Relaxed structures from a DFT study of N on O's site in amorphous InGaZnO4 of low density (4.75 g/cm³)

They can include metastable forms and reference structures, such as a clean host or a free molecule. Learned potentials proposed many of the starting structures, and made any amorphous part.

A periodic cell (24 Ga, 24 In, 1 N, 95 O and 24 Zn atoms, charge +1), relaxed in r2SCAN:
168
Lattice="13.9141 0 0 0 13.9141 0 0 0 13.9141" pbc="T T T"
Zn 7.748 13.699 0.063
O 11.032 8.933 0.235
Zn 4.852 1.548 0.286
O 3.524 6.156 0.306
Zn 2.324 9.616 0.4
O 6.413 12.369 0.425
O 6.797 1.606 0.512
In 7.564 7.318 0.526
In 5.235 5.081 0.61
O 3.963 13.747 0.64
In 13.193 8.503 0.729
O 7.016 9.247 0.741
In 11.127 11.057 0.671
O 0.292 5.429 0.9
O 9.036 11.457 0.94
O 1.278 8.206 1.119
O 13.131 10.574 1.102
Zn 9.372 4.808 1.189
O 11.301 4.324 1.386
Zn 1.969 6.447 1.438
Zn 5.277 9.274 1.439
O 4.78 3.216 1.501
Ga 5.113 12.745 1.66
O 9.076 6.6 1.756
O 11.266 0.416 1.987
O 6.034 6.559 2.008
Zn 10.394 7.98 1.955
Zn 12.712 5.519 2.115
O 2.22 10.809 2.085
Zn 6.659 2.573 2.153
In 11.66 2.432 2.307
O 12.237 7.459 2.316
O 8.053 4.037 2.416
O 4.965 11.079 2.66
Ga 9.106 11.051 2.736
In 0.305 11.194 2.744
O 4.139 8.52 2.793
O 10.912 11.614 2.83
Zn 3.61 3.791 2.929
O 2.751 5.506 3.002
O 9.449 9.277 3.042
Zn 7.573 5.892 3.086
Ga 3.392 10.124 3.325
Ga 11.699 13.151 3.341
O 5.66 13.505 3.291
O 13.4 2.471 3.407
O 13.582 13.041 3.404
O 10.172 2.504 3.873
In 4.803 6.9 3.851
O 7.013 2.095 3.982
Ga 8.505 3.24 4.042
O 12.517 5.261 4.015
O 7.92 11.607 4.02
Ga 6.1 11.825 4.001
Zn 12.584 7.197 4.328
O 5.905 5.194 4.394
O 3.875 2.794 4.519
O 8.382 6.865 4.509
O 13.887 10.194 4.525
Ga 1.79 5.812 4.603
O 0.699 7.286 4.554
In 13.682 0.843 4.775
In 5.324 1.208 4.784
Ga 13.221 3.794 4.781
O 11.714 0.059 4.988
In 9.434 8.528 4.952
O 2.823 9.758 5.004
O 1.049 4.274 5.23
Ga 1.165 8.948 5.162
O 3.399 6.137 5.485
O 11.377 8.109 5.498
O 8.44 4.188 5.591
O 5.465 11.098 5.572
O 1.438 1.133 5.827
In 10.713 1.713 5.753
O 5.714 7.592 5.803
O 4.291 13.715 5.821
Zn 2.143 2.847 5.941
In 4.679 4.318 5.851
O 12.567 2.576 5.995
Zn 8.355 11.548 5.99
In 7.352 6.105 6.065
Zn 13.846 11.439 6.089
O 8.163 9.57 6.265
O 1.585 12.177 6.529
O 5.752 2.105 6.795
In 5.989 9.419 6.753
Ga 5.301 12.561 6.807
Zn 2.555 13.811 6.779
O 9.085 1.489 6.947
Zn 3.944 7.288 6.917
O 9.766 12.442 6.86
O 7.075 12.836 6.928
In 7.607 2.99 7.028
O 1.15 9.049 7.006
Zn 11.924 9.021 7.043
O 12.448 10.884 7.142
O 3.37 3.513 7.27
O 6.19 4.829 7.269
In 2.706 10.602 7.268
O 4.063 9.06 7.668
O 8.486 6.815 7.769
Ga 4.402 2.263 8.136
Zn 8.541 8.773 8.15
O 4.151 11.943 8.087
In 8.59 13.701 8.099
In 10.959 11.612 8.326
O 10.304 9.432 8.396
O 3.443 0.764 8.481
O 8.464 3.756 8.733
O 3.957 6.464 8.666
O 6.811 9.54 8.707
O 12.816 8.473 8.784
Ga 0.629 9.014 8.769
Ga 8.627 5.572 9.092
In 5.461 5.289 9.18
O 1.55 10.58 9.241
O 5.192 3.204 9.603
O 9.895 12.947 9.581
O 7.554 0.752 9.701
Zn 3.556 8.039 9.651
Ga 11.485 9.174 9.846
In 4.098 13.222 9.801
O 1.554 7.927 9.941
Zn 7.911 2.553 10.041
O 6.021 12.201 10.032
Ga 5.975 10.375 10.093
O 7.119 5.839 10.219
O 11.598 10.925 10.31
O 9.789 5.385 10.506
O 4.128 9.81 10.51
Ga 2.396 10.627 10.861
Ga 6.893 13.518 11.011
O 11.099 8.009 11.175
Zn 11.317 6.136 11.281
O 2.955 12.299 11.347
In 10.067 11.975 11.394
Ga 5.369 3.134 11.451
N 5.132 0.234 11.595
O 4.177 7.389 11.585
O 7.236 3.225 11.71
Ga 1.117 7.931 11.716
O 6.373 9.779 11.824
In 8.225 5.339 11.967
O 1.577 6.079 12.081
O 8.06 12.629 12.117
O 4.746 1.554 12.178
Ga 4.701 9.045 12.215
O 9.309 10.208 12.247
O 4.499 4.453 12.343
O 1.772 9.575 12.27
O 12.356 4.979 12.41
Ga 3.395 5.948 12.41
Ga 10.053 8.593 12.573
O 13.471 7.587 12.696
O 8.888 7.223 12.796
Zn 3.985 13.005 12.798
O 11.314 12.47 13.039
Ga 0.001 5.786 13.077
Zn 8.18 2.517 13.311
O 9.533 4.024 13.251
In 7.557 10.802 13.338
O 9.182 0.915 13.443
Ga 11.388 3.802 13.459
O 7.044 5.42 13.661
In 11.09 0.404 13.825
O 4.172 9.734 13.803
O 12.068 2.189 13.902

A periodic cell (24 Ga, 24 In, 1 N, 95 O and 24 Zn atoms, charge +1), relaxed in HSE06:
168
Lattice="13.9141 0 0 0 13.9141 0 0 0 13.9141" pbc="T T T"
Zn 7.749 13.706 0.058
O 11.034 8.941 0.227
Zn 4.855 1.564 0.27
O 3.51 6.125 0.305
Zn 2.309 9.605 0.402
O 6.8 1.612 0.51
In 7.559 7.313 0.519
O 6.437 12.362 0.451
In 5.228 5.094 0.621
O 3.978 13.753 0.634
In 13.189 8.498 0.732
O 7.011 9.232 0.719
In 11.134 11.057 0.67
O 0.266 5.406 0.873
O 9.05 11.411 0.941
O 1.265 8.184 1.106
O 13.124 10.56 1.124
Zn 9.39 4.812 1.197
O 11.307 4.295 1.378
Zn 1.941 6.411 1.424
Zn 5.28 9.298 1.436
O 4.781 3.231 1.496
O 9.072 6.608 1.743
Ga 5.125 12.758 1.659
O 11.287 0.441 1.967
O 6.041 6.552 2.013
Zn 10.39 7.994 1.952
Zn 6.659 2.585 2.149
Zn 12.704 5.516 2.11
O 2.208 10.791 2.095
In 11.671 2.435 2.315
O 12.233 7.455 2.307
O 8.071 4.032 2.422
O 4.96 11.097 2.666
Ga 9.121 11.054 2.742
In 0.305 11.204 2.747
O 4.183 8.534 2.825
O 10.914 11.65 2.809
Zn 3.563 3.764 2.91
O 2.668 5.449 2.994
Zn 7.59 5.89 3.084
O 9.481 9.291 3.072
Ga 3.396 10.127 3.327
Ga 11.717 13.175 3.318
O 5.66 13.511 3.295
O 13.399 2.486 3.419
O 13.597 13.062 3.371
O 10.181 2.49 3.879
In 4.862 6.937 3.88
O 7.015 2.087 3.975
Ga 8.512 3.219 4.038
O 12.518 5.258 4.014
O 7.927 11.616 4.015
Ga 6.108 11.835 3.998
Zn 12.581 7.192 4.336
O 5.921 5.219 4.408
O 3.898 2.804 4.513
O 8.382 6.867 4.52
O 13.9 10.218 4.527
Ga 1.787 5.819 4.606
O 0.7 7.297 4.58
In 13.698 0.853 4.753
In 5.325 1.22 4.785
Ga 13.219 3.806 4.801
O 11.741 0.077 4.966
In 9.431 8.522 4.963
O 2.817 9.773 4.997
Ga 1.167 8.963 5.165
O 1.034 4.301 5.276
O 3.418 6.155 5.452
O 11.366 8.106 5.507
O 8.437 4.17 5.583
O 5.503 11.113 5.58
O 1.436 1.142 5.818
In 10.73 1.707 5.754
In 4.678 4.33 5.827
O 5.739 7.604 5.817
O 4.313 13.726 5.824
O 12.561 2.587 6.002
Zn 2.114 2.866 5.984
Zn 8.353 11.558 6
In 7.364 6.093 6.066
Zn 13.846 11.422 6.123
O 8.171 9.569 6.269
O 1.582 12.174 6.559
O 5.773 2.097 6.8
In 5.994 9.431 6.757
Ga 5.314 12.571 6.813
Zn 2.56 13.809 6.767
O 9.111 1.485 6.95
Zn 3.955 7.299 6.912
O 9.772 12.433 6.885
In 7.622 2.974 7.017
O 1.146 9.069 7.008
O 7.085 12.837 6.965
Zn 11.905 9.012 7.062
O 6.187 4.823 7.248
O 12.435 10.877 7.165
O 3.395 3.521 7.257
In 2.706 10.611 7.29
O 4.069 9.082 7.64
O 8.48 6.797 7.772
Ga 4.416 2.269 8.127
O 4.143 11.971 8.079
In 8.614 13.702 8.108
Zn 8.536 8.763 8.154
In 10.959 11.604 8.345
O 10.297 9.427 8.419
O 3.456 0.778 8.485
O 8.45 3.738 8.724
O 3.983 6.475 8.658
O 6.804 9.545 8.709
O 12.815 8.469 8.799
Ga 0.626 9.004 8.768
In 5.468 5.279 9.149
Ga 8.616 5.549 9.088
O 1.547 10.564 9.247
O 5.18 3.219 9.597
O 9.909 12.941 9.594
O 7.575 0.733 9.713
Zn 3.54 8.009 9.68
In 4.087 13.232 9.8
O 1.539 7.918 9.947
Ga 11.484 9.17 9.857
O 5.989 12.191 10.044
Zn 7.934 2.536 10.052
Ga 5.963 10.368 10.097
O 7.109 5.818 10.207
O 11.589 10.917 10.323
O 9.767 5.37 10.505
O 4.117 9.798 10.517
Ga 2.388 10.627 10.864
Ga 6.878 13.502 11.004
Zn 11.308 6.124 11.248
O 11.093 8.002 11.178
O 2.936 12.306 11.328
Ga 5.368 3.141 11.439
In 10.064 11.97 11.402
N 5.125 0.245 11.584
O 4.158 7.381 11.603
O 7.234 3.229 11.701
Ga 1.11 7.927 11.721
O 6.357 9.784 11.829
In 8.21 5.35 11.964
O 1.569 6.074 12.079
O 8.049 12.623 12.115
O 4.77 1.547 12.156
Ga 4.694 9.038 12.217
O 9.3 10.204 12.237
O 4.48 4.435 12.338
O 1.758 9.574 12.263
O 12.346 4.971 12.391
Ga 3.384 5.928 12.411
Ga 10.048 8.592 12.571
O 13.471 7.582 12.703
O 8.881 7.224 12.794
Zn 3.95 13.033 12.782
O 11.298 12.475 13.05
Ga 13.901 5.776 13.057
Zn 8.186 2.514 13.298
O 9.527 4.036 13.255
In 7.563 10.798 13.34
O 9.193 0.914 13.437
Ga 11.383 3.794 13.443
O 7.002 5.453 13.629
In 11.098 0.416 13.81
O 4.158 9.706 13.805
O 12.075 2.186 13.858

A periodic cell (24 Ga, 24 In, 96 O and 24 Zn atoms), relaxed in r2SCAN:
168
Lattice="13.9141 0 0 0 13.9141 0 0 0 13.9141" pbc="T T T"
O 4.229 9.634 0.014
Zn 7.651 13.735 0.06
O 3.481 5.685 0.197
O 11.078 8.88 0.261
O 6.693 1.597 0.544
Zn 4.698 1.738 0.463
In 7.599 7.339 0.549
Zn 2.364 9.633 0.455
O 6.499 12.317 0.511
O 3.994 13.804 0.635
In 11.206 11.011 0.674
In 13.271 8.451 0.752
O 0.252 5.418 0.852
O 7.107 9.262 0.861
In 5.276 5.16 0.953
O 9.135 11.363 0.955
O 1.377 8.111 1.055
O 13.198 10.521 1.123
Zn 9.365 4.792 1.251
Zn 1.994 6.314 1.34
O 11.286 4.327 1.39
Zn 5.357 9.284 1.548
Ga 5.099 12.758 1.603
O 4.857 3.281 1.746
O 9.085 6.595 1.81
O 11.234 0.41 2.003
Zn 10.441 7.958 1.987
Zn 12.722 5.503 2.109
Zn 6.725 2.494 2.202
O 6.098 6.652 2.159
O 2.215 10.744 2.158
In 11.666 2.425 2.293
O 12.289 7.449 2.35
O 8.033 4.061 2.478
Ga 9.185 10.986 2.749
O 4.96 11.088 2.652
In 0.307 11.173 2.798
O 10.991 11.576 2.842
O 4.214 8.521 2.909
O 2.748 5.518 3.008
Zn 3.587 3.809 3.091
O 9.535 9.229 3.128
Zn 7.648 5.927 3.188
Ga 11.72 13.146 3.337
O 5.704 13.496 3.257
O 13.418 2.453 3.385
Ga 3.429 10.12 3.388
O 13.607 13.054 3.367
O 10.204 2.558 3.878
Ga 6.16 11.81 3.939
O 7.091 2.035 4.019
O 12.571 5.246 4.012
In 4.865 6.937 4.02
O 7.977 11.571 3.993
Ga 8.516 3.245 4.096
Zn 12.628 7.179 4.355
O 5.917 5.174 4.494
O 3.887 2.758 4.617
Ga 1.828 5.819 4.632
O 0.728 7.284 4.632
O 13.903 10.186 4.582
O 8.406 6.834 4.65
In 13.719 0.827 4.76
In 5.361 1.169 4.767
Ga 13.278 3.775 4.763
O 11.745 0.063 4.978
In 9.481 8.489 5.043
O 2.846 9.755 5.066
O 1.107 4.247 5.223
Ga 1.189 8.95 5.228
O 3.425 6.106 5.547
O 5.554 11.031 5.513
O 11.433 8.057 5.557
In 10.764 1.733 5.736
O 8.442 4.155 5.665
O 1.456 1.104 5.845
O 4.3 13.655 5.757
O 5.756 7.564 5.914
O 12.624 2.572 5.988
Zn 2.171 2.817 5.999
In 4.716 4.266 5.972
Zn 8.38 11.51 5.965
In 7.346 6.039 6.193
Zn 13.884 11.401 6.185
O 8.199 9.544 6.332
O 1.623 12.146 6.565
Ga 5.363 12.519 6.703
O 5.785 2.049 6.752
In 6.015 9.412 6.831
O 9.812 12.372 6.846
O 7.126 12.869 6.811
Zn 2.591 13.775 6.775
O 9.145 1.466 6.911
Zn 4.013 7.204 7.036
In 7.63 2.927 7.094
Zn 12.006 8.951 7.103
O 1.138 9.094 7.071
O 12.469 10.833 7.193
In 2.754 10.573 7.307
O 3.396 3.409 7.368
O 6.162 4.777 7.432
O 4.085 9.018 7.716
O 8.561 6.706 7.826
O 4.307 11.82 8.011
In 8.656 13.669 8.043
Ga 4.464 2.106 8.126
Zn 8.591 8.651 8.199
In 10.946 11.516 8.349
O 3.532 0.59 8.448
O 10.346 9.346 8.436
O 8.396 3.625 8.847
O 3.985 6.437 8.762
O 6.847 9.318 8.776
O 12.887 8.459 8.85
Ga 0.684 9.066 8.864
Ga 8.53 5.45 9.15
O 1.636 10.627 9.311
In 5.28 5.072 9.45
O 7.645 0.668 9.63
O 5.342 2.843 9.61
O 9.862 12.821 9.585
Zn 3.598 8.035 9.718
In 4.325 13.057 9.723
Ga 11.526 9.113 9.896
O 6.256 12.006 9.873
O 1.607 7.972 10.01
Zn 7.47 2.497 10.071
O 7.049 5.786 10.249
Ga 6.083 10.22 10.157
O 11.635 10.866 10.351
O 9.688 5.281 10.578
O 4.193 9.842 10.581
Ga 2.493 10.752 10.941
Ga 7.037 13.357 10.873
O 11.094 7.944 11.199
O 5.403 0.24 11.267
Zn 11.201 6.067 11.285
O 3.098 12.454 11.316
O 4.36 4.57 11.36
In 10.098 11.902 11.419
Ga 5.026 2.805 11.519
O 4.037 7.449 11.706
O 6.934 3.137 11.822
Ga 1.236 7.975 11.801
O 6.424 9.68 11.915
In 8.081 5.283 12.003
O 1.569 6.087 12.096
O 8.101 12.581 12.142
Ga 3.41 5.813 12.284
Ga 4.702 9.049 12.298
O 1.839 9.67 12.327
O 9.329 10.139 12.267
O 12.296 4.98 12.428
Ga 10.075 8.529 12.614
Zn 3.936 13.792 12.582
O 3.913 1.96 12.652
O 13.518 7.635 12.697
O 8.927 7.137 12.849
Ga 13.883 5.803 13.024
O 11.331 12.459 13.06
Zn 8.045 2.486 13.28
O 9.417 4.014 13.312
In 7.607 10.781 13.393
O 9.102 0.925 13.479
Ga 11.299 3.804 13.459
O 6.818 5.571 13.622
In 10.997 0.38 13.847
O 11.966 2.181 13.9

A periodic cell (24 Ga, 24 In, 1 N, 95 O and 24 Zn atoms, net moment 1 μB), relaxed in r2SCAN:
168
Lattice="13.9141 0 0 0 13.9141 0 0 0 13.9141" pbc="T T T"
O 12.022 2.22 0.05
O 6.268 9.017 0.115
O 11.05 8.785 0.247
O 3.622 5.873 0.261
Zn 2.277 9.845 0.316
Zn 4.796 1.429 0.379
O 6.816 1.558 0.509
In 7.313 7.217 0.541
O 6.64 12.304 0.536
O 4.072 13.569 0.589
In 11.083 10.908 0.673
In 13.267 8.444 0.774
O 0.333 5.597 0.921
O 1.428 8.242 0.89
O 8.973 10.806 1.02
O 13.093 10.504 1.156
Zn 9.35 4.854 1.287
O 11.297 4.396 1.428
Zn 2.157 6.502 1.409
O 4.854 3.173 1.572
Ga 5.22 12.603 1.642
O 8.977 6.669 1.728
Zn 5.404 9.049 1.812
O 11.103 0.504 2.037
Zn 10.402 7.921 1.988
Zn 6.679 2.667 2.106
Zn 12.78 5.528 2.147
O 2.143 10.918 2.101
In 11.597 2.499 2.361
O 6.28 7.331 2.426
O 12.277 7.467 2.374
O 8.014 4.154 2.518
O 5.029 10.927 2.674
O 10.821 11.686 2.74
O 3.843 8.471 2.775
Ga 9.134 10.869 2.843
In 0.22 11.216 2.791
Zn 4.077 4.089 3.048
O 2.859 5.664 3.072
Zn 7.564 6.042 3.193
O 9.646 9.174 3.268
Ga 3.299 10.15 3.293
O 13.481 13.086 3.334
Ga 11.601 13.204 3.331
O 5.647 13.406 3.282
O 13.359 2.467 3.415
O 7.027 2.028 3.912
O 10.134 2.63 3.933
In 4.699 6.969 3.949
O 12.52 5.245 4.032
O 7.918 11.495 4.041
Ga 6.106 11.773 4.034
Ga 8.415 3.261 4.104
O 5.628 5.1 4.178
Zn 12.623 7.175 4.373
O 3.917 2.829 4.555
Ga 1.83 5.831 4.635
O 0.718 7.298 4.583
O 13.849 10.201 4.563
O 8.49 6.701 4.713
In 13.655 0.83 4.766
In 5.324 1.216 4.754
Ga 13.256 3.79 4.794
O 11.66 0.098 4.984
O 2.786 9.821 5
In 9.517 8.38 5.143
O 1.081 4.272 5.198
Ga 1.156 8.964 5.19
O 3.369 6.153 5.644
O 5.479 11.047 5.593
O 8.237 4.141 5.676
O 11.467 7.987 5.653
O 1.45 1.112 5.751
In 10.714 1.787 5.765
Zn 2.225 2.813 5.79
O 5.745 7.486 5.848
O 4.311 13.694 5.786
O 12.588 2.586 6.019
In 4.691 4.343 5.954
Zn 8.364 11.459 6
Zn 13.86 11.4 6.182
In 7.372 6.076 6.282
O 8.186 9.497 6.323
O 1.59 12.187 6.499
In 5.994 9.35 6.746
O 5.729 2.065 6.796
O 9.804 12.345 6.842
Ga 5.335 12.556 6.781
O 7.115 12.852 6.804
Zn 2.565 13.816 6.755
O 9.087 1.496 6.93
O 1.104 9.094 7.03
Zn 3.951 7.214 7.122
In 7.54 2.946 7.179
Zn 12.016 8.938 7.16
O 12.471 10.821 7.223
O 3.316 3.475 7.277
In 2.728 10.619 7.255
O 6.116 4.841 7.447
O 4.069 9.075 7.595
O 8.598 6.794 7.873
In 8.642 13.662 8.002
Ga 4.354 2.225 8.118
O 4.189 11.94 8.058
Zn 8.547 8.754 8.248
In 10.945 11.521 8.36
O 3.42 0.706 8.454
O 10.329 9.378 8.477
O 6.792 9.45 8.702
O 8.584 3.733 8.756
Ga 0.66 9.09 8.823
O 4.082 6.602 8.912
O 12.868 8.457 8.917
Ga 8.641 5.538 9.197
O 1.538 10.698 9.198
O 7.754 0.779 9.626
O 5.188 3.019 9.605
In 5.298 5.163 9.614
O 9.83 12.821 9.58
O 6.215 12.233 9.721
In 4.21 13.218 9.769
Zn 3.649 8.173 9.855
Ga 11.499 9.128 9.948
O 1.621 8.083 10.023
Ga 5.92 10.438 9.957
Zn 8.11 2.561 10.124
O 7.148 5.81 10.27
O 4.133 10.004 10.406
O 11.64 10.89 10.375
O 9.769 5.277 10.644
Ga 2.414 10.725 10.811
Ga 7.114 13.409 10.822
N 5.492 0.491 11.147
O 10.979 7.924 11.193
Ga 5.44 2.38 11.338
Zn 11.313 6.073 11.319
O 2.995 12.431 11.295
In 10.109 11.924 11.426
O 4.569 5.061 11.632
O 7.21 3.113 11.712
O 6.382 10.101 11.713
Ga 1.111 8.117 11.791
O 3.953 7.941 11.962
In 8.122 5.306 12.054
O 1.581 6.269 12.113
O 8.114 12.598 12.109
O 1.588 9.851 12.241
O 9.352 10.152 12.274
Ga 3.415 6.254 12.385
O 12.39 4.996 12.476
Ga 9.986 8.49 12.641
Ga 4.916 9.37 12.56
O 13.421 7.671 12.684
O 4.417 2.58 12.816
O 8.669 7.248 12.838
Zn 3.692 12.423 13.044
Ga 0.032 5.888 13.081
O 11.223 12.437 13.162
O 9.203 0.915 13.297
Zn 8.183 2.519 13.332
O 9.497 4.053 13.349
In 7.586 10.757 13.314
Ga 11.369 3.848 13.516
O 3.979 10.577 13.623
In 4.997 4.381 13.717
O 6.87 5.288 13.758
In 11.062 0.418 13.878
Zn 7.722 13.765 13.885

A periodic cell (24 Ga, 24 In, 1 N, 95 O and 24 Zn atoms, net moment 1 μB), relaxed in HSE06:
168
Lattice="13.9141 0 0 0 13.9141 0 0 0 13.9141" pbc="T T T"
O 12.037 2.21 0.003
O 6.28 9.011 0.126
O 11.041 8.813 0.237
O 3.594 5.843 0.251
Zn 2.262 9.824 0.323
Zn 4.786 1.441 0.382
O 6.813 1.559 0.509
In 7.311 7.206 0.529
O 6.639 12.297 0.536
O 4.079 13.566 0.592
In 11.089 10.923 0.672
In 13.259 8.45 0.782
O 0.318 5.56 0.91
O 1.407 8.226 0.91
O 8.982 10.832 1.008
O 13.085 10.5 1.18
Zn 9.359 4.849 1.281
O 11.3 4.36 1.418
Zn 2.128 6.462 1.406
O 4.852 3.188 1.567
Ga 5.229 12.612 1.647
O 8.98 6.667 1.707
Zn 5.443 9.054 1.842
O 11.145 0.511 2.01
Zn 10.392 7.941 1.972
Zn 6.675 2.673 2.103
Zn 12.762 5.524 2.14
O 2.14 10.905 2.107
In 11.605 2.491 2.362
O 6.294 7.317 2.418
O 12.267 7.461 2.358
O 8.025 4.151 2.518
O 5.036 10.939 2.683
O 10.82 11.71 2.726
O 3.884 8.482 2.811
Ga 9.138 10.888 2.831
In 0.231 11.221 2.795
Zn 4.068 4.09 3.055
O 2.845 5.668 3.085
Zn 7.595 6.052 3.185
O 9.636 9.191 3.259
Ga 3.309 10.154 3.295
O 13.497 13.089 3.325
Ga 11.621 13.215 3.313
O 5.652 13.413 3.283
O 13.355 2.478 3.42
O 7.022 2.029 3.912
O 10.135 2.61 3.926
O 12.523 5.246 4.031
In 4.714 6.967 3.958
O 7.93 11.513 4.035
Ga 6.119 11.788 4.034
Ga 8.419 3.25 4.095
O 5.606 5.101 4.184
Zn 12.619 7.173 4.378
O 3.925 2.831 4.568
O 0.717 7.31 4.61
O 13.855 10.217 4.562
In 13.669 0.841 4.744
Ga 1.832 5.846 4.651
O 8.49 6.708 4.723
In 5.327 1.233 4.768
Ga 13.259 3.802 4.802
O 11.684 0.118 4.959
O 2.769 9.854 4.99
In 9.507 8.391 5.123
O 1.079 4.286 5.206
Ga 1.159 8.981 5.196
O 3.374 6.166 5.649
O 11.447 8.005 5.64
O 5.523 11.065 5.6
O 1.447 1.111 5.739
O 8.233 4.139 5.659
In 10.729 1.789 5.756
Zn 2.219 2.819 5.799
O 5.764 7.495 5.843
O 4.337 13.703 5.791
O 12.582 2.601 6.018
In 4.682 4.358 5.957
Zn 8.366 11.473 6.007
Zn 13.858 11.391 6.197
In 7.372 6.075 6.28
O 8.196 9.499 6.317
O 1.584 12.183 6.539
In 6.005 9.357 6.738
Zn 2.571 13.812 6.75
O 5.747 2.063 6.81
Ga 5.352 12.563 6.792
O 9.112 1.502 6.924
O 9.819 12.34 6.86
O 7.131 12.851 6.851
O 1.113 9.102 7.035
Zn 3.959 7.234 7.127
In 7.552 2.945 7.156
Zn 11.989 8.934 7.169
O 12.468 10.815 7.242
O 3.328 3.474 7.273
In 2.727 10.629 7.278
O 6.113 4.846 7.428
O 4.081 9.101 7.549
O 8.58 6.781 7.878
In 8.682 13.672 8.002
Ga 4.363 2.23 8.12
O 4.181 11.966 8.051
Zn 8.543 8.746 8.244
In 10.955 11.517 8.375
O 3.428 0.716 8.46
O 10.323 9.38 8.492
O 8.566 3.72 8.745
O 6.788 9.462 8.694
Ga 0.654 9.08 8.82
O 4.097 6.612 8.914
O 12.863 8.451 8.92
Ga 8.621 5.519 9.191
O 1.534 10.679 9.21
O 7.776 0.754 9.62
O 5.176 3.036 9.608
In 5.287 5.165 9.62
O 9.866 12.826 9.587
O 6.172 12.214 9.757
In 4.192 13.22 9.771
Zn 3.625 8.14 9.902
O 1.595 8.069 10.031
Ga 11.495 9.122 9.951
Ga 5.905 10.417 9.966
Zn 8.125 2.536 10.116
O 7.138 5.787 10.273
O 4.119 9.981 10.396
O 11.632 10.877 10.387
O 9.752 5.27 10.633
Ga 2.414 10.714 10.817
Ga 7.105 13.399 10.806
N 5.49 0.505 11.115
O 10.985 7.921 11.202
Ga 5.441 2.392 11.332
Zn 11.305 6.061 11.286
O 2.997 12.419 11.296
In 10.108 11.919 11.426
O 4.544 5.06 11.625
O 7.219 3.099 11.698
O 6.366 10.088 11.725
Ga 1.084 8.113 11.795
In 8.121 5.308 12.049
O 3.956 7.926 11.987
O 1.561 6.268 12.112
O 8.109 12.602 12.099
O 1.578 9.838 12.239
O 9.333 10.151 12.257
Ga 3.391 6.241 12.386
O 12.38 4.991 12.464
Ga 9.978 8.496 12.634
Ga 4.921 9.351 12.587
O 13.415 7.665 12.71
O 4.428 2.587 12.811
O 8.671 7.245 12.837
Ga 0.017 5.877 13.079
Zn 3.669 12.403 13.062
O 11.22 12.44 13.158
O 9.215 0.906 13.326
Zn 8.186 2.504 13.316
O 9.499 4.051 13.342
In 7.585 10.765 13.304
Ga 11.37 3.832 13.498
O 3.962 10.556 13.623
In 4.985 4.384 13.71
O 6.849 5.299 13.727
In 11.081 0.422 13.857
Zn 7.724 13.764 13.898
